Relaxed structures: amorphous SiO2/HfO2 with an oxide layer of 75% Mo and 25% Y

Each slab has the added oxide between SiO2 below and HfO2 above. Learned potentials melted, quenched and relaxed it. DFT then relaxed only its middle, for up to 12 steps.

A slab (Hf24Mo6O117Si24Y2), relaxed in r2SCAN:
173
Lattice="10.5 0 0 0 10.5 0 0 0 31" pbc="T T F"
O 2.996 5.014 5.297
O 5.246 6.572 5.638
O 5.366 3.873 5.698
Si 4.455 5.193 6
O 7.318 8.254 6.233
O 0.257 4.085 6.262
O 7.016 1.911 6.437
Si 1.819 4.564 6.365
O 10.146 8.079 6.587
Si 5.887 7.631 6.723
O 3.101 0.407 6.818
O 2.465 3.141 6.886
Si 5.922 2.995 6.958
O 1.563 6.036 7.028
O 4.772 8.794 6.976
Si 8.675 8.676 7.07
O 8.685 10.321 7.119
O 2.119 8.527 7.404
Si 8.118 1.306 7.471
Si 0.922 7.451 7.467
Si 3.167 1.871 7.566
O 9.255 2.443 7.582
Si 3.418 9.474 7.551
O 4.739 2.2 7.714
Si 10.026 3.853 7.715
O 4.248 5.209 7.658
O 6.521 4.073 8.049
O 9.201 5.213 8.116
O 6.17 6.789 8.096
O 8.483 7.932 8.496
Si 5.619 5.339 8.568
O 7.323 1.287 8.886
O 0.644 3.569 8.869
O 2.486 1.594 9.022
Si 9.276 6.598 9.014
O 0.328 7.123 8.961
O 3.622 9.763 9.154
Si 1.619 2.749 9.881
O 5.384 5.118 10.099
O 9.324 0.166 10.342
Si 7.756 0.676 10.333
O 8.73 6.265 10.502
O 2.537 3.857 10.634
Si 3.168 10.189 10.643
O 6.703 9.995 10.725
O 1.549 9.957 10.798
O 0.701 1.918 10.947
O 5.737 7.542 10.976
Si 0.234 0.369 11.181
O 3.525 1.183 11.217
O 7.587 1.906 11.397
Si 5.441 6.023 11.42
Si 5.755 9.019 11.619
O 4.164 9.366 11.667
Si 3.053 4.4 12.1
O 3.997 5.747 12.084
Si 8.332 5.945 12.052
O 6.751 5.564 12.228
O 10.354 0.01 12.714
Si 4.067 1.66 12.655
O 4.056 3.257 12.701
O 9.226 4.813 12.704
O 5.584 1.182 12.941
Si 7.034 1.888 12.91
O 8.487 7.295 12.958
O 1.834 4.628 13.077
O 6.423 8.943 13.113
O 6.89 3.361 13.619
O 3.12 1.034 13.819
O 8.074 1.104 13.832
Si 7.679 8.301 13.907
Y 0.113 4.239 14.116
O 10.495 2.06 14.282
Mo 9.751 0.459 14.478
O 8.79 9.262 14.549
O 6.966 7.557 15.241
O 0.887 10.232 15.282
Mo 7.132 3.675 15.433
Mo 2.428 0.729 15.519
O 0.932 5.684 15.688
O 8.879 3.912 15.932
O 6.374 5.096 16.072
O 9.159 0.792 16.231
O 2.145 2.205 16.325
O 6.483 2.335 16.252
O 3.537 10.351 16.429
O 2.251 7.729 17.014
Mo 1.819 6.114 17.112
Mo 7.204 7.37 17.064
O 3.317 5.042 17.475
O 8.578 6.387 17.455
O 7.561 9.064 17.558
Hf 8.64 0.3 18.023
O 5.943 6.825 18.148
Y 9.135 4.255 18.203
O 8.095 2.335 18.451
O 0.412 2.829 18.501
O 0.648 5.832 18.472
O 4.889 3.067 18.561
O 10.279 10.046 18.64
Si 3.806 4.199 18.77
Hf 6.491 2.44 19.64
O 2.33 1.006 19.651
O 2.497 3.833 19.715
O 7.515 0.435 19.901
O 7.166 4.535 19.858
Mo 1.18 2.276 19.981
O 4.39 5.154 19.97
O 1.822 7.895 20.19
O 7.175 8.039 20.239
O 5.021 0.953 20.35
O 9.898 4.52 20.32
O 9.824 7.861 20.299
Hf 6.007 6.353 20.4
O 4.675 8.062 20.361
Hf 0.569 9.51 20.391
O 10.322 1.166 20.584
Hf 0.521 6.257 20.565
Hf 5.996 9.675 20.72
O 7.304 2.572 21.504
Hf 3.475 1.011 21.71
O 1.961 2.638 21.717
Hf 8.452 4.354 21.729
Hf 3.219 7.976 21.701
O 2.176 9.864 21.692
Hf 8.619 1.002 21.811
Hf 3.374 4.455 21.75
O 2.082 6.023 21.812
Hf 8.463 7.939 21.814
O 7.337 6.147 21.92
O 9.864 9.671 22.122
O 4.497 2.806 22.216
O 4.634 6.174 22.197
O 7.333 9.758 22.183
O 9.836 6.237 22.256
O 4.594 9.75 22.267
O 9.63 2.746 22.354
O 3.397 0.987 23.895
O 8.648 0.987 23.885
O 3.399 4.465 23.894
O 8.649 4.464 23.886
O 3.411 7.975 23.89
O 8.662 7.975 23.881
O 0.678 0.977 24.091
O 5.926 0.977 24.09
O 0.679 4.471 24.092
O 5.928 4.471 24.09
O 0.689 7.974 24.081
O 5.937 7.975 24.078
Hf 4.81 2.724 24.381
Hf 10.062 2.723 24.375
Hf 4.822 6.223 24.372
Hf 10.075 6.222 24.368
Hf 4.822 9.725 24.374
Hf 10.075 9.724 24.366
Hf 2.152 0.975 25.482
Hf 7.405 0.976 25.473
Hf 2.154 4.47 25.481
Hf 7.405 4.47 25.474
Hf 2.16 7.972 25.475
Hf 7.412 7.973 25.466
O 3.456 6.223 25.845
O 8.707 6.222 25.836
O 3.456 9.726 25.846
O 8.707 9.727 25.835
O 1.004 2.723 25.904
O 3.448 2.726 25.863
O 6.257 2.725 25.903
O 8.699 2.725 25.854
O 1.015 6.227 25.899
O 6.267 6.228 25.894
O 1.014 9.72 25.897
O 6.268 9.722 25.896

A slab (Hf24Mo6O117Si24Y2), relaxed in r2SCAN:
173
Lattice="10.5 0 0 0 10.5 0 0 0 31" pbc="T T F"
O 10.183 8.895 5.437
O 0.717 1.18 5.661
O 9.416 6.224 5.709
O 10.373 3.712 5.786
O 7.665 4.291 6.058
Si 0.645 10.102 6.132
O 4.187 0.811 6.155
O 5.076 3.48 6.2
Si 9.2 7.764 6.203
O 2.51 2.918 6.337
O 7.568 8.087 6.257
O 2.205 9.547 6.288
Si 9.216 4.729 6.362
Si 0.905 2.618 6.463
O 4.89 8.663 6.61
Si 3.995 2.358 6.729
Si 6.223 4.49 6.806
O 5.842 6.102 6.768
Si 3.746 9.859 6.829
Si 6.169 7.696 7.066
O 10.27 10.38 7.466
O 9.73 7.758 7.738
O 9.373 4.705 7.992
O 0.59 2.769 8.083
O 4.166 2.169 8.35
O 6.368 3.982 8.334
O 3.679 10.112 8.449
Si 9.988 9.17 8.48
O 6.127 0.39 8.631
O 6.428 7.874 8.69
Si 10.389 3.931 9.005
Si 4.596 0.791 9.112
O 0.977 9.071 9.1
O 8.571 9.499 9.157
Si 7.508 0.179 9.448
O 8.383 1.537 9.398
O 1.041 4.964 9.442
Si 6.327 4.361 9.882
O 7.067 5.765 10.085
Si 6.585 7.292 10.177
O 9.741 3.427 10.391
O 4.806 4.473 10.42
O 2.094 7.081 10.526
Si 1.393 8.554 10.605
O 4.522 1.135 10.69
Si 8.491 2.479 10.711
O 7.093 3.29 10.813
Si 1.427 5.632 10.845
O 5.141 7.413 10.933
O 6.97 10.452 10.943
O 7.65 7.979 11.165
O 2.389 9.595 11.318
O 2.478 4.679 11.611
O 0.1 8.37 11.593
Si 4.032 4.435 11.824
O 0.143 5.809 11.812
O 8.627 1.598 12.074
Si 4.661 1.472 12.288
Si 7.444 0.51 12.382
Si 4.908 7.267 12.525
O 4.291 3.041 12.589
Si 10.409 7.154 12.701
O 4.589 5.652 12.829
Si 7.69 8.145 12.782
O 6.136 1.271 12.931
Si 2.862 9.603 12.889
O 3.702 0.467 13.072
O 3.785 8.249 13.069
O 7.871 9.703 13.22
O 8.908 7.247 13.306
O 6.282 7.537 13.35
O 0.946 7.162 13.918
O 1.706 9.572 13.96
O 10.146 4.923 14.827
O 7.168 4.684 14.894
Y 4.989 4.973 15.159
O 1.643 3.149 15.311
O 2.83 5.578 15.305
Mo 0.983 8.457 15.425
O 10.02 9.246 15.508
Mo 1.336 4.741 15.748
Mo 8.641 4.717 15.888
O 4.499 3.114 16.02
O 2.171 9.245 16.529
O 0.704 7.002 16.58
O 8.922 3.239 16.771
O 5.304 6.242 16.833
O 8.712 6.067 16.96
O 5.967 1.36 17.102
O 8.282 10.232 17.14
O 0.934 4.599 17.494
O 3.094 1.448 17.642
Mo 4.506 2.49 17.719
O 6.223 3.953 18.005
Mo 7.253 0.589 18.15
O 3.762 4.102 18.341
Hf 2.302 10.111 18.371
Mo 5.504 5.528 18.474
O 0.34 0.596 18.554
Hf 0.017 6.558 18.567
Y 10.293 2.83 18.69
O 1.218 8.377 19.131
O 4.048 9.765 19.058
O 8.279 1.694 19.23
O 9.417 4.949 19.216
O 6.507 9.921 19.173
O 4.093 6.417 19.412
O 6.705 6.418 19.355
O 5.046 1.95 19.545
O 9.241 7.715 19.611
O 1.703 2.977 19.808
O 1.447 5.995 19.951
Hf 10.425 9.778 20.092
Hf 2.975 4.599 20.22
O 1.868 10.444 20.407
O 5.125 4.586 20.572
Hf 5.006 9.929 20.774
O 9.787 3.023 20.931
O 8.565 9.935 20.858
Hf 8.713 4.71 21.056
Hf 5.209 6.733 21.232
Hf 1.876 7.531 21.282
O 3.751 8.369 21.321
O 6.383 8.426 21.291
Hf 8.473 1.51 21.355
Hf 1.878 1.711 21.361
Hf 5.292 2.662 21.448
O 7.259 3.241 21.485
Hf 8.462 7.958 21.46
O 3.304 3.244 21.706
O 0.136 8.476 21.689
O 3.729 0.756 21.819
O 6.518 0.792 21.756
O 10.455 0.776 21.804
O 7.165 6.051 21.838
O 10.052 5.883 21.88
O 3.259 5.961 21.859
O 1.648 1.929 23.479
O 5.147 1.926 23.479
O 8.654 1.931 23.481
O 1.646 7.178 23.477
O 5.151 7.175 23.475
O 8.658 7.181 23.478
O 5.147 4.649 23.672
O 1.645 4.651 23.676
O 8.648 4.651 23.672
O 1.649 9.901 23.678
O 5.148 9.899 23.673
O 8.65 9.901 23.677
Hf 3.397 0.515 23.964
Hf 6.897 0.513 23.964
Hf 10.399 0.516 23.965
Hf 3.395 5.763 23.957
Hf 6.896 5.763 23.96
Hf 10.397 5.768 23.961
Hf 1.644 3.178 25.064
Hf 5.145 3.177 25.064
Hf 8.648 3.18 25.064
Hf 1.648 8.427 25.064
Hf 5.148 8.425 25.062
Hf 8.651 8.429 25.066
O 3.396 1.882 25.437
O 6.893 1.882 25.435
O 10.398 1.887 25.437
O 3.399 7.13 25.431
O 6.899 7.132 25.431
O 10.398 7.135 25.438
O 3.396 4.323 25.485
O 6.896 4.324 25.487
O 10.394 4.329 25.491
O 3.4 9.572 25.489
O 6.896 9.573 25.49
O 10.4 9.577 25.494

A slab (Hf24Mo6O117Si24Y2), relaxed in r2SCAN:
173
Lattice="10.5 0 0 0 10.5 0 0 0 30" pbc="T T F"
O 1.71 0.561 5.026
O 2.025 3.406 5.154
O 2.77 6.049 5.416
O 9.518 6.581 5.406
O 8.828 3.955 5.465
O 4.935 7.755 5.529
O 2.35 8.626 5.534
O 10.242 9.147 5.5
Si 1.447 2 5.747
O 10.325 1.927 5.87
Si 1.227 9.735 5.87
O 7.623 1.511 5.975
Si 3.375 7.465 5.984
Si 2.111 4.739 6.13
O 7.717 8.217 6.081
Si 8.882 2.516 6.242
Si 9.522 5.212 6.249
Si 9.323 7.994 6.188
Si 6.15 8.318 6.501
O 0.576 4.932 6.628
O 5.924 9.937 6.593
Si 6.875 0.625 7.141
O 2.175 1.933 7.205
O 3.033 4.495 7.426
O 1.116 10.161 7.459
O 8.635 5.38 7.616
O 3.365 7.484 7.61
O 9.944 7.774 7.695
O 8.842 2.826 7.84
O 5.944 7.46 7.881
O 8.086 10.448 7.986
O 5.98 1.523 8.133
Si 1.67 0.915 8.357
Si 8.258 4.146 8.591
Si 4.543 7.228 8.699
O 6.67 3.954 8.815
Si 3.448 4.496 8.972
O 0.649 1.781 9.247
O 4.476 5.705 9.215
O 2.76 0.203 9.302
Si 5.785 2.694 9.252
O 4.216 3.121 9.346
Si 9.927 7.707 9.279
Si 8.344 10.318 9.63
O 0.893 7.162 9.727
O 9.454 9.146 9.814
O 2.151 4.765 9.936
O 8.904 6.706 10.004
O 4.354 8.136 10.008
O 8.88 4.016 10.099
O 6.883 10.131 10.326
O 9.135 0.932 10.525
O 6.548 7.209 10.636
O 6.4 2.331 10.698
Si 1.352 5.941 10.693
Si 0.147 1.486 10.758
Si 2.849 0.081 10.911
O 4.366 0.571 11.194
Si 7.924 6.781 11.272
O 1.449 0.762 11.447
Si 5.187 7.688 11.361
O 0.099 5.343 11.52
Si 5.829 10.407 11.569
O 2.753 9.153 11.653
O 10.399 2.683 11.814
O 2.175 6.608 11.906
O 7.82 5.369 12.021
Mo 9.306 4.157 12.053
O 5.518 8.992 12.245
Si 6.451 2.397 12.332
O 4.645 6.582 12.318
O 8.36 7.837 12.461
Si 1.994 8.073 12.52
O 0.432 8.497 12.628
O 6.471 0.823 12.716
O 5.247 3.203 12.933
O 7.859 2.964 12.974
Y 4.658 5.044 13.706
Mo 9.421 8.632 13.742
O 9.591 4.488 13.775
O 2.555 3.891 13.991
O 8.665 10.101 14.002
O 2.589 8.035 14.053
O 0.574 9.767 14.92
O 6.518 5.061 14.958
Hf 7.946 3.836 15.071
O 9.429 7.619 15.177
Mo 2.067 9.099 15.473
Mo 2.509 3.811 15.721
O 3.174 10.421 15.746
O 3.928 5.159 15.764
O 1.536 2.312 16.095
O 6.101 0.874 16.246
O 9.098 4.775 16.416
O 1.415 5.033 16.415
O 4.065 2.897 16.576
O 9.044 1.762 16.691
O 6.991 3.32 16.823
O 1.671 8.082 16.84
Y 10.401 6.456 16.913
Hf 5.359 4.67 17.165
Hf 4.266 0.972 17.302
O 4.944 6.792 17.39
Mo 7.414 1.135 17.47
Hf 0.477 1.621 17.751
O 4.569 9.424 17.763
O 7.765 10.056 17.927
Hf 8.622 4.011 18.244
O 2.521 1.041 18.42
O 10.466 3.206 18.639
O 6.932 5.215 18.565
O 10.311 0.08 18.744
O 5.629 1.289 18.707
Mo 4.426 7.903 18.663
O 4.254 4.535 18.758
O 9.71 5.818 18.823
O 7.897 2.199 19.038
O 2.91 6.831 19.266
O 5.678 7.533 19.821
O 3.355 9.21 20.076
Hf 2.909 4.73 20.215
O 8.75 8.296 20.158
O 2.574 2.875 20.386
Hf 2.8 0.927 20.507
Hf 6.274 5.432 20.457
Hf 9.743 9.982 20.512
O 6.187 3.506 20.639
Hf 6.437 1.603 20.664
Hf 9.734 6.722 20.659
O 0.608 8.339 20.811
Hf 2.414 7.789 21.013
O 1.271 5.799 21.094
O 1.061 0.333 21.24
O 8.056 0.435 21.186
O 4.67 0.724 21.217
O 8.112 5.615 21.209
O 4.374 5.571 21.273
O 2.809 1.712 22.884
O 6.309 1.719 22.89
O 9.803 1.716 22.879
O 2.818 6.961 22.88
O 6.324 6.967 22.884
O 9.808 6.962 22.875
O 2.814 4.433 23.08
O 6.313 4.44 23.087
O 9.813 4.434 23.076
O 2.816 9.685 23.072
O 6.314 9.689 23.079
O 9.811 9.688 23.069
Hf 1.062 0.301 23.358
Hf 4.564 0.304 23.37
Hf 8.062 0.308 23.364
Hf 1.063 5.547 23.362
Hf 4.564 5.552 23.369
Hf 8.066 5.555 23.366
Hf 2.81 2.962 24.472
Hf 6.311 2.969 24.476
Hf 9.81 2.963 24.468
Hf 2.816 8.214 24.462
Hf 6.319 8.217 24.468
Hf 9.814 8.216 24.458
O 1.055 1.667 24.833
O 4.557 1.67 24.846
O 8.062 1.674 24.842
O 1.064 6.919 24.828
O 4.569 6.92 24.839
O 8.074 6.923 24.841
O 1.061 4.11 24.896
O 4.558 4.113 24.9
O 8.063 4.117 24.897
O 1.065 9.361 24.883
O 4.564 9.361 24.892
O 8.067 9.367 24.89

A slab (Hf24Mo6O117Si24Y2), relaxed in r2SCAN:
173
Lattice="10.5 0 0 0 10.5 0 0 0 31" pbc="T T F"
O 8.546 9.016 5.416
O 9.991 1.163 5.613
O 8.214 6.169 5.646
O 1.482 3.083 6.042
O 9.409 3.753 6.059
O 6.736 4.058 6.242
Si 7.879 7.685 6.18
Si 9.007 10.452 6.168
O 2.165 5.665 6.325
O 6.249 7.796 6.335
O 7.59 0.715 6.385
Si 10.462 2.546 6.402
Si 8.198 4.75 6.489
O 3.49 7.952 6.629
O 4.088 3.887 6.662
Si 2.477 4.132 6.81
O 5.176 10.099 6.851
Si 4.969 8.501 7.073
Si 2.273 7.023 7.223
Si 5.566 3.624 7.29
O 0.841 7.789 7.272
Si 6.334 0.602 7.403
O 9.816 9.944 7.493
O 5.664 2.043 7.603
O 8.616 7.689 7.617
O 10.492 2.224 7.985
Si 10.016 8.405 7.994
O 8.33 4.993 8.106
O 2.137 4.033 8.395
O 5.89 4.426 8.689
O 2.608 6.528 8.748
O 4.992 8.235 8.662
O 6.987 0.029 8.768
Si 7.31 4.896 9.37
Si 2.111 5.205 9.485
O 8.541 1.893 9.559
Si 10.144 2.04 9.55
O 10.261 8.546 9.573
O 6.909 6.475 9.734
O 0.655 5.638 10.045
Si 5.694 7.523 9.995
O 0.327 0.665 10.125
Si 7.614 0.689 10.085
O 10.47 3.266 10.576
Si 10.128 9.766 10.63
O 7.55 4.068 10.723
O 2.955 4.557 10.705
O 4.519 6.756 10.833
O 8.565 10.135 10.875
O 6.42 1.294 10.959
O 6.221 8.63 11.094
Si 0.033 4.763 11.249
O 9.221 5.513 11.813
O 0.292 9.179 11.971
Si 7.961 4.563 12.238
O 2.488 7.677 12.186
Si 2.627 4.405 12.272
Si 3.919 6.927 12.318
Si 6.06 1.232 12.525
O 1.075 4.752 12.504
Si 5.93 8.932 12.675
O 2.502 10.327 12.676
O 2.854 2.918 12.849
Si 1.644 8.915 12.803
O 5.196 10.381 12.776
O 5.349 2.555 13.029
O 6.7 5.112 13.043
O 3.676 5.429 13.01
O 0.361 1.569 13.193
O 8.701 3.437 13.177
O 4.922 7.787 13.238
O 7.444 1.042 13.345
Mo 2 1.403 13.509
O 7.21 9.027 13.671
Hf 5.559 4.026 14.335
O 1.404 8.717 14.357
Mo 8.13 10.379 14.691
Si 8.611 3.039 14.752
O 9.591 9.437 14.76
O 2.189 1.363 15.207
O 9.022 1.528 15.154
O 7.123 3.387 15.285
O 5.119 5.663 15.434
O 9.661 3.993 15.644
O 4.249 3.028 15.784
O 0.895 6.679 15.949
Mo 0.432 8.3 15.986
O 7.299 10.284 16.217
O 6.85 7.582 16.41
O 3.834 7.678 16.627
Mo 5.354 6.788 16.773
O 4.026 0.246 16.899
O 9.447 8.171 16.991
Mo 3.748 1.953 17.127
O 1.407 9.234 17.13
Mo 9.791 4.31 17.464
O 2.181 2.151 17.923
O 8.382 5.089 18.029
Y 7.759 8.999 18.046
O 0.67 5.215 18.078
O 5.487 5.646 18.184
Y 3.306 9.044 18.216
O 9.962 2.72 18.265
O 4.949 2.262 18.447
O 5.52 8.475 18.463
O 1.942 7.599 19.475
O 9.327 9.713 19.557
Hf 0.859 2.329 19.791
O 2.3 3.831 19.811
O 7.488 7.371 19.812
O 6.848 0.196 19.917
O 1.536 0.294 19.9
O 7.434 3.522 19.899
Hf 6.399 5.448 19.959
Hf 1.297 5.719 20.081
Hf 5.978 2.073 20.219
O 4.07 9.685 20.32
Hf 5.685 8.54 20.443
Hf 0.581 8.908 20.352
O 10.362 4.156 20.575
O 10.265 6.918 20.614
O 5.129 4.06 20.727
O 5.157 6.739 20.84
O 9.707 1.712 20.974
Hf 8.462 0.117 21.27
O 4.377 1.753 21.371
Hf 8.697 3.506 21.445
Hf 2.902 0.281 21.473
Hf 3.342 3.685 21.51
Hf 8.584 7.377 21.533
O 1.883 2.117 21.815
O 7.718 5.444 21.752
O 7.283 1.919 21.928
O 2.145 5.363 21.873
O 7.123 8.938 21.924
O 1.833 9.137 21.942
O 9.701 9.075 21.905
O 3.184 0.218 23.581
O 8.436 0.22 23.589
O 3.183 3.722 23.582
O 8.433 3.723 23.589
O 3.185 7.221 23.581
O 8.435 7.219 23.588
O 0.656 0.225 23.78
O 5.908 0.227 23.78
O 0.655 3.725 23.778
O 5.907 3.726 23.781
O 0.657 7.224 23.779
O 5.909 7.226 23.782
Hf 1.77 1.976 24.065
Hf 7.022 1.976 24.072
Hf 1.771 5.475 24.066
Hf 7.023 5.476 24.074
Hf 1.772 8.975 24.066
Hf 7.024 8.976 24.073
Hf 4.435 0.224 25.166
Hf 9.688 0.224 25.173
Hf 4.436 3.725 25.167
Hf 9.688 3.724 25.172
Hf 4.436 7.225 25.167
Hf 9.688 7.224 25.172
O 3.141 1.973 25.536
O 8.392 1.976 25.545
O 3.142 5.476 25.537
O 8.393 5.476 25.548
O 3.142 8.973 25.539
O 8.394 8.972 25.546
O 0.334 1.976 25.593
O 5.582 1.975 25.594
O 0.335 5.474 25.592
O 5.582 5.475 25.595
O 0.334 8.976 25.592
O 5.582 8.977 25.594

A slab (Hf24Mo6O117Si24Y2), relaxed in r2SCAN:
173
Lattice="10.5 0 0 0 10.5 0 0 0 31" pbc="T T F"
O 1.194 2.421 5.451
O 9.444 0.815 5.811
O 1.853 4.984 5.834
O 3.773 2.955 5.876
O 1.628 7.661 5.929
O 5.391 8.342 6.085
O 7.312 9.922 6.11
O 5.031 0.62 6.225
Si 2.246 3.444 6.169
O 3.962 6.274 6.155
O 1.341 10.381 6.23
Si 0.433 1.247 6.273
O 9.752 8.802 6.399
Si 2.404 6.354 6.524
O 6.418 5.698 6.656
Si 0.856 8.887 6.667
Si 5.823 9.786 6.699
Si 8.786 10.09 6.662
Si 4.861 2.137 6.783
O 6.269 3.005 6.795
Si 5.295 6.881 6.799
Si 6.443 4.4 7.648
O 0.125 1.775 7.776
O 2.088 3.343 7.768
O 2.34 6.485 8.153
O 4.353 1.982 8.335
O 1.108 8.76 8.265
O 5.719 9.681 8.327
O 8.699 10.322 8.278
O 5.27 7.155 8.4
O 5.158 4.375 8.644
O 7.704 4.504 8.679
Si 0.986 2.712 8.756
Si 1.553 7.498 9.166
Si 5.941 8.342 9.256
Si 4.353 3.207 9.403
O 0.121 3.906 9.403
O 7.573 8.196 9.361
O 0.332 6.62 9.702
Si 8.437 9.551 9.658
O 1.498 1.672 9.872
O 2.973 3.838 10.002
Si 7.772 4.546 10.322
Si 0.093 5.195 10.397
O 2.455 8.047 10.383
O 9.831 9.287 10.437
O 5.351 8.25 10.743
O 7.523 10.433 10.687
O 5.149 2.871 10.786
O 9.056 5.357 10.872
O 6.397 5.171 10.963
O 7.961 3.087 11.06
Si 1.658 1.278 11.422
O 2.667 0.013 11.471
Si 2.574 4.055 11.579
O 1.233 4.979 11.556
Si 5.406 4.158 11.792
Si 2.43 8.926 11.75
O 0.225 0.766 12.014
Si 10.208 9.713 11.967
O 2.206 2.595 12.206
O 3.935 4.707 12.217
Si 7.449 10.327 12.308
Si 5.231 8.309 12.358
O 0.945 8.769 12.413
Si 7.646 2.828 12.632
O 3.65 8.436 12.684
O 6.124 9.579 12.817
O 8.829 9.595 12.816
O 7.397 1.289 12.943
O 6.29 3.631 13.043
O 5.803 7.066 13.248
O 8.879 3.307 13.586
O 2.274 4.89 14.511
O 1.37 7.466 14.984
Mo 6.168 6.91 15.107
O 1.363 10.025 15.112
O 0.615 2.267 15.345
Mo 9.51 2.797 15.263
O 4.064 0.497 15.406
O 10.231 4.927 15.402
O 7.523 5.827 15.362
O 8.627 1.307 15.62
Mo 1.319 5.77 15.579
O 6.522 8.513 15.775
O 9.428 8.908 15.758
O 4.798 6.295 15.857
Mo 0.654 8.928 16.161
Y 7.869 9.905 16.901
Mo 4.262 1.069 16.972
O 3.944 2.862 16.998
O 9.133 3.382 17.008
O 2.227 5.604 17.203
O 0.047 6.931 17.164
Y 8.825 5.599 17.294
O 5.861 0.458 17.548
O 0.151 10.472 17.48
O 1.803 8.575 17.676
Hf 10.011 1.734 18.047
O 7.082 6.485 18.017
O 3.03 0.428 18.102
O 6.643 3.741 18.107
O 1.136 3.067 18.231
Hf 2.755 3.999 18.268
O 8.259 1.066 18.638
O 7.677 8.963 18.866
Hf 1.1 6.95 18.961
Hf 1.533 9.996 19.232
O 10.067 5.642 19.402
Hf 6.591 7.312 19.636
O 10.494 8.62 19.641
O 0.369 1.169 19.739
O 4.119 3.404 19.698
Mo 6.24 3.738 19.739
Hf 6.848 0.042 19.84
O 2.463 5.513 19.799
O 5.337 8.94 19.866
O 5.436 5.455 19.952
O 5.949 1.904 20.125
O 2.459 8.361 20.138
O 7.773 4.187 20.553
O 2.67 0.498 20.847
O 8.039 7.069 20.994
Hf 4.163 1.872 21.33
Hf 3.81 5.073 21.287
Hf 9.389 5.357 21.269
Hf 9.38 8.797 21.336
Hf 3.951 8.883 21.322
O 7.91 10.123 21.356
Hf 0.952 1.857 21.481
O 2.541 3.142 21.607
O 4.62 7.017 21.75
O 5.1 0.073 21.829
O 10.383 3.566 21.769
O 5.192 3.638 21.897
O 10.473 6.98 21.868
O 0.159 10.427 21.916
O 3.916 1.779 23.489
O 9.166 1.78 23.488
O 3.915 5.282 23.488
O 9.165 5.282 23.486
O 3.915 8.779 23.487
O 9.165 8.782 23.486
O 1.194 1.773 23.684
O 6.444 1.774 23.684
O 1.194 5.271 23.683
O 6.444 5.272 23.686
O 1.194 8.773 23.683
O 6.443 8.773 23.683
Hf 0.08 0.023 23.972
Hf 5.33 0.022 23.971
Hf 0.081 3.523 23.972
Hf 5.331 3.524 23.973
Hf 0.081 7.023 23.97
Hf 5.331 7.023 23.972
Hf 2.666 1.772 25.074
Hf 7.917 1.773 25.073
Hf 2.666 5.272 25.073
Hf 7.917 5.273 25.072
Hf 2.667 8.771 25.071
Hf 7.917 8.773 25.072
O 3.962 0.024 25.444
O 9.212 0.028 25.445
O 3.961 3.527 25.445
O 9.212 3.528 25.442
O 3.962 7.027 25.445
O 9.212 7.028 25.442
O 1.521 0.022 25.498
O 6.772 0.023 25.496
O 1.521 3.522 25.498
O 6.771 3.523 25.5
O 1.521 7.021 25.496
O 6.772 7.023 25.497
